Relaxed crystal structures

Eu(SH)Br (P63mc), relaxed in r2SCAN+rVV10:
{"group": "P6_3mc", "cell": {"a": 4.569, "c": 11.417}, "sites": [["Eu", "2b", "1/3", "2/3", 0], ["H", "2a", 0, 0, 0.2201], ["S", "2a", 0, 0, 0.1025], ["Br", "2b", "1/3", "2/3", 0.3534]]}

Mn2HSBr (I4mm), relaxed in r2SCAN+rVV10:
{"group": "I4mm", "cell": {"a": 3.971, "c": 11.698}, "sites": [["Mn", "4b", 0, 0.5, 0], ["H", "2a", 0, 0, -0.016], ["S", "2a", 0, 0, 0.618], ["Br", "2a", 0, 0, 0.3298]]}

Mn(SH)Br (Pmn21), relaxed in r2SCAN+rVV10:
{"group": "Pmn2_1", "cell": {"a": 3.841, "b": 5.949, "c": 6.491}, "sites": [["Mn", "2a", 0, 0.2795, 0], ["S", "2a", 0, 0.5163, 0.3268], ["Br", "2a", 0, -0.0112, 0.6692], ["H", "2a", 0, 0.3338, 0.4517]]}

Mn(SH)Br (P3m1), relaxed in r2SCAN+rVV10:
{"group": "P3m1", "cell": {"a": 3.886, "c": 6.023}, "sites": [["Mn", "1a", 0, 0, 0], ["S", "1b", "1/3", "2/3", 0.1825], ["H", "1b", "1/3", "2/3", 0.4061], ["Br", "1c", "2/3", "1/3", 0.7254]]}

Mn2RhH4Br (P-4m2), relaxed in r2SCAN+rVV10:
{"group": "P-4m2", "cell": {"a": 4.746, "c": 5.077}, "sites": [["Rh", "1a", 0, 0, 0], ["H", "4h", 0.2472, 0.2472, 0], ["Mn", "2g", 0, 0.5, 0.2093], ["Br", "1c", 0.5, 0.5, 0.5]]}

Ni(SH)Br (Pmn21), relaxed in r2SCAN+rVV10:
{"group": "Pmn2_1", "cell": {"a": 3.639, "b": 5.681, "c": 6.103}, "sites": [["Ni", "2a", 0, 0.2844, 0], ["S", "2a", 0, 0.5204, 0.3298], ["Br", "2a", 0, -0.0256, 0.6766], ["H", "2a", 0, 0.3267, 0.459]]}

Mn4As2HBr (P-4m2), relaxed in r2SCAN:
{"group": "P-4m2", "cell": {"a": 4.061, "c": 9.761}, "sites": [["H", "1a", 0, 0, 0], ["Mn", "2g", 0, 0.5, 0.004], ["As", "2f", 0.5, 0.5, 0.1781], ["Mn", "2g", 0, 0.5, 0.6817], ["Br", "1d", 0, 0, 0.5]]}

Mn2HTeBr (C2), relaxed in r2SCAN+rVV10:
{"group": "C2", "cell": {"a": 6.051, "b": 6.253, "c": 6.227, "beta": 100.75}, "sites": [["Mn", "4c", 0.1792, 0.366, 0.2226], ["Te", "2b", 0, 0.6284, 0.5], ["H", "2a", 0, 0.4905, 0], ["Br", "2a", 0, 0.0123, 0]]}

Mn2HTeBr (I4mm), relaxed in r2SCAN+rVV10:
{"group": "I4mm", "cell": {"a": 4.071, "c": 12.994}, "sites": [["Mn", "4b", 0, 0.5, 0], ["H", "2a", 0, 0, -0.0162], ["Te", "2a", 0, 0, 0.6408], ["Br", "2a", 0, 0, 0.3524]]}

Mn3HTe2Br (P2221), relaxed in r2SCAN+rVV10:
{"group": "P222_1", "cell": {"a": 9.794, "b": 5.844, "c": 5.841}, "sites": [["Mn", "2a", 0.001, 0, 0], ["Mn", "2b", 0.0138, 0.5, 0], ["Mn", "2a", 0.3679, 0, 0], ["H", "2c", 0, 0.2556, 0.25], ["Te", "4e", 0.197, 0.747, 0.258], ["Br", "2d", 0.5, 0.2654, 0.25]]}

Mn3HTe2Br (P2221), relaxed in HSE06+D3:
{"group": "P222_1", "cell": {"a": 9.289, "b": 5.89, "c": 5.888}, "sites": [["Mn", "2a", 0.0097, 0, 0], ["Mn", "2b", 0.0189, 0.5, 0], ["Mn", "2a", 0.3743, 0, 0], ["H", "2c", 0, 0.2536, 0.25], ["Te", "4e", 0.2068, 0.7441, 0.2706], ["Br", "2d", 0.5, 0.2769, 0.25]]}

Mn4HTe2Br3 (P2221), relaxed in r2SCAN+rVV10:
{"group": "P222_1", "cell": {"a": 15.24, "b": 5.827, "c": 5.836}, "sites": [["Mn", "2a", 0.001, 0, 0], ["Mn", "2b", 0.0093, 0.5, 0], ["Mn", "2a", 0.2366, 0, 0], ["Mn", "2b", 0.4114, 0.5, 0], ["H", "2c", 0, 0.2561, 0.25], ["Te", "4e", 0.1268, 0.7472, 0.259], ["Br", "4e", 0.3231, 0.2515, 0.2611], ["Br", "2d", 0.5, 0.7587, 0.25]]}

Mn4HTe2Br3 (P21), relaxed in r2SCAN+rVV10:
{"group": "P2_1", "cell": {"a": 15.099, "b": 5.879, "c": 5.884, "beta": 90.21}, "sites": [["Mn", "2a", 0.0012, -0.04, -0.0342], ["Mn", "2a", 0.0108, 0.0154, 0.4739], ["Mn", "2a", 0.2381, -0.0015, -0.0018], ["Mn", "2a", 0.4118, -0.0008, 0.4991], ["H", "2a", -0.0005, 0.2719, 0.2851], ["Te", "2a", 0.1259, 0.2577, 0.7522], ["Te", "2a", 0.1274, 0.7397, 0.2458], ["Br", "2a", 0.3233, 0.2591, 0.2514], ["Br", "2a", 0.3236, 0.7393, 0.7457], ["Br", "2a", 0.5, 0.2492, 0.7575]]}

Mn4HTe2Br3 (P3m1), relaxed in r2SCAN+rVV10:
{"group": "P3m1", "cell": {"a": 4.003, "c": 17.945}, "sites": [["Br", "1b", "1/3", "2/3", 0], ["Mn", "1a", 0, 0, 0.0775], ["Te", "1c", "2/3", "1/3", 0.1747], ["Mn", "1a", 0, 0, 0.2668], ["Te", "1b", "1/3", "2/3", 0.3621], ["Mn", "1a", 0, 0, 0.4485], ["H", "1a", 0, 0, 0.5389], ["Br", "1b", "1/3", "2/3", 0.666], ["Mn", "1a", 0, 0, 0.7441], ["Br", "1c", "2/3", "1/3", 0.8265]]}

MnSe (F-43m), relaxed in r2SCAN+rVV10:
{"group": "F-43m", "cell": {"a": 5.81}, "sites": [["Mn", "4a", 0, 0, 0], ["Se", "4c", 0.25, 0.25, 0.25]]}
